Relaxed structures: Sr(111) on Al-ended V2AlC(0001) (211 MAX structure)

The metal film is strained to fit the substrate, and the learned potential PET-MAD placed it. DFT then relaxed the substrate's upper half and the film's two nearest planes, with the rest of the film rigid.

The substrate's slab alone (32 Al, 32 C and 64 V atoms), relaxed in r2SCAN+rVV10:
128
Lattice="11.5199 0 0 5.76 9.9765 0 0 0 35.436" pbc="T T F"
V 2.878 1.665 5.5
V 5.758 1.665 5.5
V 8.637 1.665 5.5
V 11.518 1.665 5.5
V 4.318 4.159 5.5
V 7.198 4.159 5.5
V 10.078 4.159 5.5
V 12.957 4.159 5.5
V 5.758 6.653 5.5
V 8.637 6.653 5.5
V 11.518 6.653 5.5
V 14.398 6.653 5.5
V 7.198 9.148 5.5
V 10.078 9.148 5.5
V 12.957 9.148 5.5
V 15.838 9.148 5.5
C 2.878 0.002 6.545
C 5.758 0.002 6.545
C 8.638 0.002 6.545
C 11.518 0.002 6.545
C 4.318 2.496 6.545
C 7.198 2.496 6.545
C 10.078 2.496 6.545
C 12.958 2.496 6.545
C 5.758 4.99 6.545
C 8.638 4.99 6.545
C 11.518 4.99 6.545
C 14.398 4.99 6.545
C 7.198 7.484 6.545
C 10.078 7.484 6.545
C 12.958 7.484 6.545
C 15.838 7.484 6.545
V 1.438 0.833 7.694
V 4.318 0.833 7.694
V 7.198 0.833 7.694
V 10.078 0.833 7.694
V 2.878 3.327 7.694
V 5.758 3.327 7.694
V 8.638 3.327 7.694
V 11.518 3.327 7.694
V 4.318 5.821 7.694
V 7.198 5.821 7.694
V 10.078 5.821 7.694
V 12.958 5.821 7.694
V 5.758 8.315 7.694
V 8.638 8.315 7.694
V 11.518 8.315 7.694
V 14.398 8.315 7.694
Al 2.88 1.663 9.853
Al 5.76 1.663 9.853
Al 8.64 1.663 9.853
Al 11.52 1.663 9.853
Al 4.32 4.157 9.853
Al 7.2 4.157 9.853
Al 10.08 4.157 9.853
Al 12.96 4.157 9.853
Al 5.76 6.651 9.853
Al 8.64 6.651 9.853
Al 11.52 6.651 9.853
Al 14.4 6.651 9.853
Al 7.2 9.145 9.853
Al 10.08 9.145 9.853
Al 12.96 9.145 9.853
Al 15.84 9.145 9.853
V 1.44 0.831 12.003
V 4.32 0.831 12.003
V 7.2 0.831 12.003
V 10.08 0.831 12.003
V 2.88 3.326 12.003
V 5.76 3.326 12.003
V 8.64 3.326 12.003
V 11.52 3.326 12.003
V 4.32 5.82 12.003
V 7.2 5.82 12.003
V 10.08 5.82 12.003
V 12.96 5.82 12.003
V 5.76 8.314 12.003
V 8.64 8.314 12.003
V 11.52 8.314 12.003
V 14.4 8.314 12.003
C 0 0 13.129
C 2.88 0 13.129
C 5.76 0 13.129
C 8.64 0 13.129
C 1.44 2.494 13.129
C 4.32 2.494 13.129
C 7.2 2.494 13.129
C 10.08 2.494 13.129
C 2.88 4.988 13.129
C 5.76 4.988 13.129
C 8.64 4.988 13.129
C 11.52 4.988 13.129
C 4.32 7.482 13.129
C 7.2 7.482 13.129
C 10.08 7.482 13.129
C 12.96 7.482 13.129
V 2.88 1.663 14.257
V 5.76 1.663 14.257
V 8.639 1.663 14.257
V 11.52 1.663 14.257
V 4.32 4.157 14.257
V 7.2 4.157 14.257
V 10.079 4.157 14.257
V 12.96 4.157 14.257
V 5.76 6.651 14.257
V 8.639 6.651 14.257
V 11.52 6.651 14.257
V 14.399 6.651 14.257
V 7.2 9.145 14.257
V 10.079 9.145 14.257
V 12.96 9.145 14.257
V 15.84 9.145 14.257
Al 1.441 0.833 16.409
Al 4.321 0.833 16.409
Al 7.201 0.833 16.409
Al 10.081 0.833 16.409
Al 2.881 3.327 16.409
Al 5.761 3.327 16.409
Al 8.641 3.327 16.409
Al 11.521 3.327 16.409
Al 4.321 5.821 16.409
Al 7.201 5.821 16.409
Al 10.081 5.821 16.409
Al 12.961 5.821 16.409
Al 5.761 8.315 16.409
Al 8.641 8.315 16.409
Al 11.521 8.315 16.409
Al 14.401 8.315 16.409

The strained film alone (28 Sr atoms), relaxed in r2SCAN+rVV10:
28
Lattice="11.5199 0 0 5.76 9.9765 0 0 0 35.436" pbc="T T F"
Sr 8.725 1.103 18.74
Sr 12.84 2.528 18.74
Sr 5.434 3.953 18.74
Sr 9.548 5.378 18.74
Sr 13.663 6.804 18.74
Sr 6.257 8.229 18.74
Sr 10.371 9.654 18.74
Sr 11.196 0.638 22.188
Sr 3.79 2.063 22.188
Sr 7.904 3.489 22.188
Sr 12.018 4.914 22.188
Sr 4.613 6.339 22.188
Sr 8.727 7.764 22.188
Sr 12.841 9.189 22.188
Sr 2.139 0.152 25.658
Sr 6.253 1.577 25.658
Sr 10.367 3.002 25.658
Sr 2.962 4.427 25.658
Sr 7.076 5.853 25.658
Sr 11.19 7.278 25.658
Sr 15.305 8.703 25.658
Sr 8.722 1.102 29.16
Sr 12.836 2.527 29.16
Sr 5.43 3.952 29.16
Sr 9.545 5.378 29.16
Sr 13.659 6.803 29.16
Sr 6.253 8.228 29.16
Sr 10.367 9.653 29.16
